Relaxed crystal structures

RbK2AgO2 (Pnnm), relaxed in HSE06:
{"group": "Pnnm", "cell": {"a": 5.914, "b": 11.209, "c": 4.329}, "sites": [["Rb", "2a", 0, 0, 0], ["K", "4g", 0.4049, 0.236, 0], ["Ag", "2c", 0, 0.5, 0], ["O", "4g", 0.2404, 0.6279, 0]]}

KAgO2 (Cmcm), relaxed in HSE06:
{"group": "Cmcm", "cell": {"a": 4.326, "b": 12.121, "c": 5.878}, "sites": [["K", "4c", 0, 0.2929, 0.25], ["Ag", "4c", 0, 0.0026, 0.25], ["O", "8f", 0, 0.1099, -0.0057]]}

K3AgO (Pm-3m), relaxed in HSE06:
{"group": "Pm-3m", "cell": {"a": 5.341}, "sites": [["Ag", "1a", 0, 0, 0], ["O", "1b", 0.5, 0.5, 0.5], ["K", "3c", 0, 0.5, 0.5]]}

KAgO (I4/mmm), relaxed in HSE06:
{"group": "I4/mmm", "cell": {"a": 9.948, "c": 5.478}, "sites": [["Ag", "8h", 0.1476, 0.1476, 0], ["O", "8i", 0.292, 0, 0], ["K", "8j", 0.1756, 0.5, 0]]}

K2Ag2ZrTe4 (C222), relaxed in HSE06:
{"group": "C222", "cell": {"a": 6.508, "b": 14.746, "c": 6.497}, "sites": [["Zr", "2a", 0, 0, 0], ["Ag", "2b", 0, 0.5, 0], ["Ag", "2d", 0, 0, 0.5], ["K", "4k", 0.25, 0.25, 0.7501], ["Te", "8l", 0.2394, 0.1118, 0.2396]]}

K2AgSb (Cmcm), relaxed in HSE06:
{"group": "Cmcm", "cell": {"a": 10.548, "b": 8.36, "c": 6.348}, "sites": [["Ag", "4a", 0, 0, 0], ["Sb", "4c", 0, 0.2625, 0.25], ["K", "8g", 0.3286, 0.1467, 0.25]]}

KAgPdO2 (Cmcm), relaxed in HSE06:
{"group": "Cmcm", "cell": {"a": 3.098, "b": 16.032, "c": 6.604}, "sites": [["Ag", "4a", 0, 0, 0], ["Pd", "4c", 0, 0.6287, 0.25], ["K", "4c", 0, 0.3136, 0.25], ["O", "8f", 0, 0.1309, 0.0504]]}

KAgPtO2 (Cmcm), relaxed in HSE06:
{"group": "Cmcm", "cell": {"a": 3.151, "b": 16.277, "c": 6.518}, "sites": [["Ag", "4a", 0, 0, 0], ["Pt", "4c", 0, 0.6288, 0.25], ["K", "4c", 0, 0.3128, 0.25], ["O", "8f", 0, 0.1307, 0.0517]]}

KAgZnO2 (Cmcm), relaxed in HSE06:
{"group": "Cmcm", "cell": {"a": 3.085, "b": 15.704, "c": 6.701}, "sites": [["Ag", "4a", 0, 0, 0], ["Zn", "4c", 0, 0.6247, 0.25], ["K", "4c", 0, 0.3172, 0.25], ["O", "8f", 0, 0.1308, 0.0506]]}

K2AgBi (Cmcm), relaxed in HSE06:
{"group": "Cmcm", "cell": {"a": 10.72, "b": 8.486, "c": 6.445}, "sites": [["Ag", "4a", 0, 0, 0], ["Bi", "4c", 0, 0.2686, 0.25], ["K", "8g", 0.3273, 0.1506, 0.25]]}
